Relaxed crystal structures

NiInC (I4/mmm), relaxed in r2SCAN:
{"group": "I4/mmm", "cell": {"a": 3.476, "c": 32.177}, "sites": [["Ni", "4d", 0, 0.5, 0.25], ["Ni", "4e", 0, 0, 0.3039], ["In", "4e", 0, 0, 0.1819], ["In", "4e", 0, 0, 0.3921], ["C", "8i", 0.3008, 0, 0]]}

NiInC (Pm), relaxed in r2SCAN:
{"group": "Pm", "cell": {"a": 4.283, "b": 5.026, "c": 49.421, "beta": 91.76}, "sites": [["In", "1a", 0, 0, 0.998], ["Ni", "1b", 0.0009, 0.5, 0.001], ["In", "1b", 0.5096, 0.5, 0.0255], ["Ni", "2c", 0.0165, 0.2523, 0.0453], ["In", "1a", 0.5222, 0, 0.0611], ["In", "1b", 0.0334, 0.5, 0.0921], ["Ni", "1a", 0.0329, 0, 0.0915], ["In", "1a", 0.5437, 0, 0.1218], ["Ni", "2c", 0.0497, 0.2493, 0.1385], ["In", "1b", 0.5555, 0.5, 0.1548], ["In", "1a", 0.0665, 0, 0.1853], ["Ni", "1b", 0.0663, 0.5, 0.1851], ["In", "1b", 0.5772, 0.5, 0.2155], ["Ni", "2c", 0.0831, 0.2503, 0.2319], ["In", "1a", 0.589, 0, 0.2482], ["In", "1b", 0.0999, 0.5, 0.2786], ["Ni", "1a", 0.0999, 0, 0.2786], ["In", "1a", 0.6107, 0, 0.3089], ["Ni", "2c", 0.1166, 0.25, 0.3253], ["In", "1b", 0.6225, 0.5, 0.3417], ["In", "1a", 0.1335, 0, 0.372], ["Ni", "1b", 0.1334, 0.5, 0.372], ["In", "1b", 0.6443, 0.5, 0.4023], ["Ni", "2c", 0.1502, 0.25, 0.4187], ["In", "1a", 0.6561, 0, 0.4351], ["In", "1b", 0.1669, 0.5, 0.4654], ["Ni", "1a", 0.1669, 0, 0.4654], ["In", "1a", 0.6778, 0, 0.4957], ["Ni", "2c", 0.1837, 0.2501, 0.5121], ["In", "1b", 0.6895, 0.5, 0.5286], ["In", "1a", 0.2002, 0, 0.5587], ["Ni", "1b", 0.2003, 0.5, 0.5588], ["In", "1b", 0.7112, 0.5, 0.5893], ["Ni", "2c", 0.2169, 0.2476, 0.6054], ["In", "1a", 0.723, 0, 0.6228], ["In", "1b", 0.2326, 0.5, 0.651], ["Ni", "1a", 0.2339, 0, 0.6534], ["In", "1a", 0.7447, 0, 0.6847], ["Ni", "2c", 0.2491, 0.2594, 0.6972], ["In", "1b", 0.7554, 0.5, 0.7153], ["C", "1a", 0.7657, 0, 0.7819], ["C", "1b", 0.7657, 0.5, 0.7818], ["C", "1a", 0.0994, 0, 0.7819], ["C", "1b", 0.0999, 0.5, 0.7819], ["C", "2c", 0.2657, 0.2499, 0.7819], ["C", "2c", 0.5992, 0.2497, 0.7819], ["C", "1a", 0.1224, 0, 0.8534], ["C", "1b", 0.1224, 0.5, 0.8534], ["C", "1a", 0.4562, 0, 0.8534], ["C", "1b", 0.4562, 0.5, 0.8534], ["C", "2c", 0.6224, 0.25, 0.8534], ["C", "2c", -0.0438, 0.25, 0.8534], ["C", "1a", 0.8089, 0, 0.9249], ["C", "1b", 0.809, 0.5, 0.9251], ["C", "1a", 0.1429, 0, 0.9249], ["C", "1b", 0.143, 0.5, 0.9251], ["C", "2c", 0.3091, 0.25, 0.925], ["C", "2c", 0.6428, 0.25, 0.925]]}

NiInC (P3), relaxed in r2SCAN:
{"group": "P3", "cell": {"a": 4.272, "c": 64.249}, "sites": [["In", "1b", "1/3", "2/3", 0], ["Ni", "1c", "2/3", "1/3", 0.0168], ["In", "1a", 0, 0, 0.0288], ["Ni", "1b", "1/3", "2/3", 0.0424], ["In", "1c", "2/3", "1/3", 0.0588], ["In", "1b", "1/3", "2/3", 0.0839], ["Ni", "1c", "2/3", "1/3", 0.1014], ["In", "1a", 0, 0, 0.1135], ["Ni", "1b", "1/3", "2/3", 0.1253], ["In", "1c", "2/3", "1/3", 0.143], ["In", "1b", "1/3", "2/3", 0.1677], ["Ni", "1c", "2/3", "1/3", 0.1851], ["In", "1a", 0, 0, 0.1974], ["Ni", "1b", "1/3", "2/3", 0.2092], ["In", "1c", "2/3", "1/3", 0.2268], ["In", "1b", "1/3", "2/3", 0.2531], ["Ni", "1c", "2/3", "1/3", 0.2671], ["Ni", "1a", 0, 0, 0.2806], ["Ni", "1b", "1/3", "2/3", 0.2926], ["In", "1c", "2/3", "1/3", 0.3053], ["Ni", "1a", 0, 0, 0.3205], ["In", "1b", "1/3", "2/3", 0.3359], ["Ni", "1c", "2/3", "1/3", 0.3461], ["Ni", "1a", 0, 0, 0.3607], ["Ni", "1b", "1/3", "2/3", 0.3752], ["In", "1c", "2/3", "1/3", 0.3853], ["Ni", "1a", 0, 0, 0.401], ["In", "1b", "1/3", "2/3", 0.4166], ["Ni", "1c", "2/3", "1/3", 0.4273], ["Ni", "1a", 0, 0, 0.4413], ["Ni", "1b", "1/3", "2/3", 0.4556], ["In", "1c", "2/3", "1/3", 0.4666], ["Ni", "1a", 0, 0, 0.481], ["In", "1b", "1/3", "2/3", 0.4965], ["Ni", "1c", "2/3", "1/3", 0.5129], ["In", "1a", 0, 0, 0.5255], ["Ni", "1b", "1/3", "2/3", 0.5385], ["In", "1c", "2/3", "1/3", 0.5551], ["In", "1b", "1/3", "2/3", 0.5802], ["Ni", "1c", "2/3", "1/3", 0.5977], ["In", "1a", 0, 0, 0.6097], ["Ni", "1b", "1/3", "2/3", 0.6217], ["In", "1c", "2/3", "1/3", 0.6393], ["In", "1b", "1/3", "2/3", 0.6644], ["Ni", "1c", "2/3", "1/3", 0.6808], ["In", "1a", 0, 0, 0.6944], ["Ni", "1b", "1/3", "2/3", 0.7064], ["In", "1c", "2/3", "1/3", 0.7233], ["C", "3d", 0.3334, 0, 0.7793], ["C", "3d", 0.6666, 0, 0.7793], ["C", "1a", 0, 0, 0.8343], ["C", "1b", "1/3", "2/3", 0.8343], ["C", "1c", "2/3", "1/3", 0.8343], ["C", "3d", 0.3333, 0, 0.8343], ["C", "1a", 0, 0, 0.8891], ["C", "1b", "1/3", "2/3", 0.8891], ["C", "1c", "2/3", "1/3", 0.8891], ["C", "3d", 0.6667, 0, 0.8891], ["C", "3d", 0.3333, 0, 0.9441], ["C", "3d", 0.6666, 0, 0.9441]]}

NiInC (P-3m1), relaxed in r2SCAN:
{"group": "P-3m1", "cell": {"a": 5.051, "c": 47.936}, "sites": [["In", "2d", "1/3", "2/3", 0.0255], ["Ni", "6i", 0.8353, 0.1647, 0.0218], ["In", "2c", 0, 0, 0.0678], ["In", "2d", "2/3", "1/3", 0.0674], ["In", "2d", "1/3", "2/3", 0.1139], ["Ni", "6i", 0.833, 0.167, 0.1135], ["In", "2c", 0, 0, 0.1595], ["In", "2d", "2/3", "1/3", 0.1597], ["In", "2d", "1/3", "2/3", 0.2055], ["Ni", "6i", 0.8336, 0.1664, 0.2054], ["In", "2c", 0, 0, 0.2515], ["In", "2d", "2/3", "1/3", 0.2514], ["In", "2d", "1/3", "2/3", 0.3001], ["Ni", "6i", 0.8333, 0.1667, 0.2971], ["In", "2c", 0, 0, 0.3443], ["In", "2d", "2/3", "1/3", 0.3443], ["C", "2c", 0, 0, 0.4257], ["C", "6i", 0.5, 0.5, 0.4257], ["C", "2d", "2/3", "1/3", 0.4257], ["C", "6i", 0.1667, 0.8333, 0.4257], ["C", "2d", "1/3", "2/3", 0.5], ["C", "6i", 0.8333, 0.1667, 0.5]]}

NiInC (P42/mmc), relaxed in r2SCAN:
{"group": "P4_2/mmc", "cell": {"a": 3.594, "c": 6.646}, "sites": [["In", "2e", 0, 0, 0.25], ["Ni", "2b", 0.5, 0.5, 0], ["C", "2c", 0, 0.5, 0]]}

NiInC (Pm), relaxed in r2SCAN:
{"group": "Pm", "cell": {"a": 4.277, "b": 5.022, "c": 50.845, "beta": 88.71}, "sites": [["In", "1a", 0.04, 0, 0.998], ["In", "1b", 0.5327, 0.5, 0.0244], ["Ni", "2c", 0.028, 0.2577, 0.0416], ["In", "1a", 0.5241, 0, 0.0563], ["In", "1b", 0.0157, 0.5, 0.0875], ["Ni", "1a", 0.0162, 0, 0.0858], ["In", "1a", 0.5082, 0, 0.1155], ["Ni", "2c", 0.0038, 0.2478, 0.132], ["In", "1b", 0.4995, 0.5, 0.1477], ["In", "1a", -0.0084, 0, 0.1775], ["Ni", "1b", -0.0083, 0.5, 0.1771], ["In", "1b", 0.4838, 0.5, 0.2066], ["Ni", "2c", -0.0206, 0.2505, 0.2228], ["In", "1a", 0.4752, 0, 0.2387], ["In", "1b", -0.0328, 0.5, 0.2682], ["Ni", "1a", -0.0327, 0, 0.2681], ["In", "1a", 0.4594, 0, 0.2976], ["Ni", "2c", -0.0449, 0.25, 0.3136], ["In", "1b", 0.4508, 0.5, 0.3295], ["In", "1a", -0.0571, 0, 0.359], ["Ni", "1b", -0.0571, 0.5, 0.359], ["In", "1b", 0.435, 0.5, 0.3884], ["Ni", "2c", -0.0693, 0.2497, 0.4044], ["In", "1a", 0.4264, 0, 0.4204], ["In", "1b", -0.0815, 0.5, 0.4497], ["Ni", "1a", -0.0815, 0, 0.4499], ["In", "1a", 0.4105, 0, 0.4793], ["Ni", "2c", -0.0938, 0.2505, 0.4952], ["In", "1b", 0.4017, 0.5, 0.5114], ["In", "1a", -0.1061, 0, 0.5403], ["Ni", "1b", -0.1063, 0.5, 0.5407], ["In", "1b", 0.3851, 0.5, 0.5706], ["Ni", "2c", -0.1194, 0.2442, 0.5857], ["In", "1a", 0.3759, 0, 0.6057], ["In", "1b", -0.1319, 0.5, 0.629], ["Ni", "1a", -0.1306, 0, 0.6324], ["Ni", "1a", 0.3601, 0, 0.6612], ["Ni", "2c", -0.1402, 0.242, 0.6725], ["In", "1b", 0.3524, 0.5, 0.6833], ["In", "1a", -0.3462, 0, 0.7139], ["C", "1a", -0.2272, 0, 0.7866], ["C", "1b", -0.2272, 0.5, 0.7865], ["C", "1a", 0.4388, 0, 0.7866], ["C", "1b", 0.4389, 0.5, 0.7865], ["C", "2c", 0.2728, 0.25, 0.7866], ["C", "2c", 0.9389, 0.25, 0.7866], ["C", "1a", 0.0735, 0, 0.8561], ["C", "1b", 0.0735, 0.5, 0.8561], ["C", "1a", 0.4074, 0, 0.8561], ["C", "1b", 0.4074, 0.5, 0.8561], ["C", "2c", 0.5735, 0.25, 0.8561], ["C", "2c", -0.0926, 0.25, 0.8561], ["C", "1a", -0.2667, 0, 0.9256], ["C", "1b", -0.2667, 0.5, 0.9257], ["C", "1a", 0.3994, 0, 0.9256], ["C", "1b", 0.3993, 0.5, 0.9257], ["C", "2c", 0.2333, 0.25, 0.9256], ["C", "2c", 0.8993, 0.25, 0.9256]]}

NiInC (P3m1), relaxed in r2SCAN:
{"group": "P3m1", "cell": {"a": 5.047, "c": 48.088}, "sites": [["In", "1a", 0, 0, 0.9927], ["Ni", "3d", 0.5, 0.5, 0.003], ["In", "1b", "1/3", "2/3", 0.0474], ["In", "1c", "2/3", "1/3", 0.0474], ["In", "1a", 0, 0, 0.093], ["Ni", "3d", 0.5, 0.5, 0.0932], ["In", "1b", "1/3", "2/3", 0.1392], ["In", "1c", "2/3", "1/3", 0.1392], ["In", "1a", 0, 0, 0.1849], ["Ni", "3d", 0.5, 0.5, 0.1849], ["In", "1b", "1/3", "2/3", 0.2308], ["In", "1c", "2/3", "1/3", 0.2308], ["In", "1a", 0, 0, 0.2766], ["Ni", "3d", 0.5, 0.5, 0.2766], ["In", "1b", "1/3", "2/3", 0.3224], ["In", "1c", "2/3", "1/3", 0.3224], ["In", "1a", 0, 0, 0.3682], ["Ni", "3d", 0.5, 0.5, 0.3683], ["In", "1b", "1/3", "2/3", 0.414], ["In", "1c", "2/3", "1/3", 0.414], ["In", "1a", 0, 0, 0.4599], ["Ni", "3d", 0.5, 0.5, 0.4598], ["In", "1b", "1/3", "2/3", 0.5056], ["In", "1c", "2/3", "1/3", 0.5056], ["In", "1a", 0, 0, 0.5514], ["Ni", "3d", 0.5, 0.5, 0.5514], ["In", "1b", "1/3", "2/3", 0.5972], ["In", "1c", "2/3", "1/3", 0.5972], ["In", "1a", 0, 0, 0.6458], ["Ni", "3d", 0.5, 0.5, 0.6428], ["In", "1b", "1/3", "2/3", 0.6899], ["In", "1c", "2/3", "1/3", 0.6899], ["C", "1a", 0, 0, 0.7725], ["C", "3d", 0.5, 0.5, 0.7726], ["C", "1b", "1/3", "2/3", 0.7726], ["C", "3d", 0.8333, 0.1667, 0.7726], ["C", "1b", "1/3", "2/3", 0.8466], ["C", "3d", 0.8333, 0.1667, 0.8466], ["C", "1c", "2/3", "1/3", 0.8466], ["C", "3d", 0.1667, 0.8333, 0.8466], ["C", "1a", 0, 0, 0.9207], ["C", "3d", 0.5, 0.5, 0.9207], ["C", "1b", "1/3", "2/3", 0.9207], ["C", "3d", 0.8332, 0.1668, 0.9207]]}

NiInC (P-1), relaxed in r2SCAN:
{"group": "P-1", "cell": {"a": 4.264, "b": 4.997, "c": 33.937, "alpha": 94.69, "beta": 90.71, "gamma": 89.94}, "sites": [["Ni", "2i", 0.1755, 0.2849, 0.4901], ["Ni", "2i", 0.2, 0.5141, 0.5568], ["Ni", "2i", 0.1973, 0.0055, 0.5545], ["Ni", "2i", 0.2072, 0.7942, 0.6265], ["Ni", "2i", 0.2142, 0.0913, 0.6945], ["Ni", "2i", 0.2141, 0.5732, 0.6923], ["Ni", "2i", 0.2751, 0.3709, 0.1975], ["Ni", "2i", 0.2209, 0.3492, 0.768], ["In", "2i", 0.2115, 0.2908, 0.6241], ["In", "2i", 0.2747, 0.865, 0.1878], ["In", "2i", 0.2204, 0.8445, 0.7595], ["In", "2i", 0.2831, 0.6356, 0.2744], ["In", "2i", 0.229, 0.6055, 0.8424], ["In", "2i", 0.2879, 0.1717, 0.3279], ["In", "2i", 0.3003, 0.2252, 0.4159], ["In", "2i", 0.3128, 0.7683, 0.4723], ["C", "2i", 0.3366, 0.4694, 0.9477], ["C", "2i", 0.3366, 0.9695, 0.9477], ["C", "2i", -0.0027, 0.0306, 0.0523], ["C", "2i", -0.0026, 0.5306, 0.0522], ["C", "2i", 0.5028, 0.2194, 0.9477], ["C", "2i", 0.5028, 0.7195, 0.9478], ["C", "2i", 0.1634, 0.2804, 0.0522], ["C", "2i", 0.1635, 0.7806, 0.0523]]}
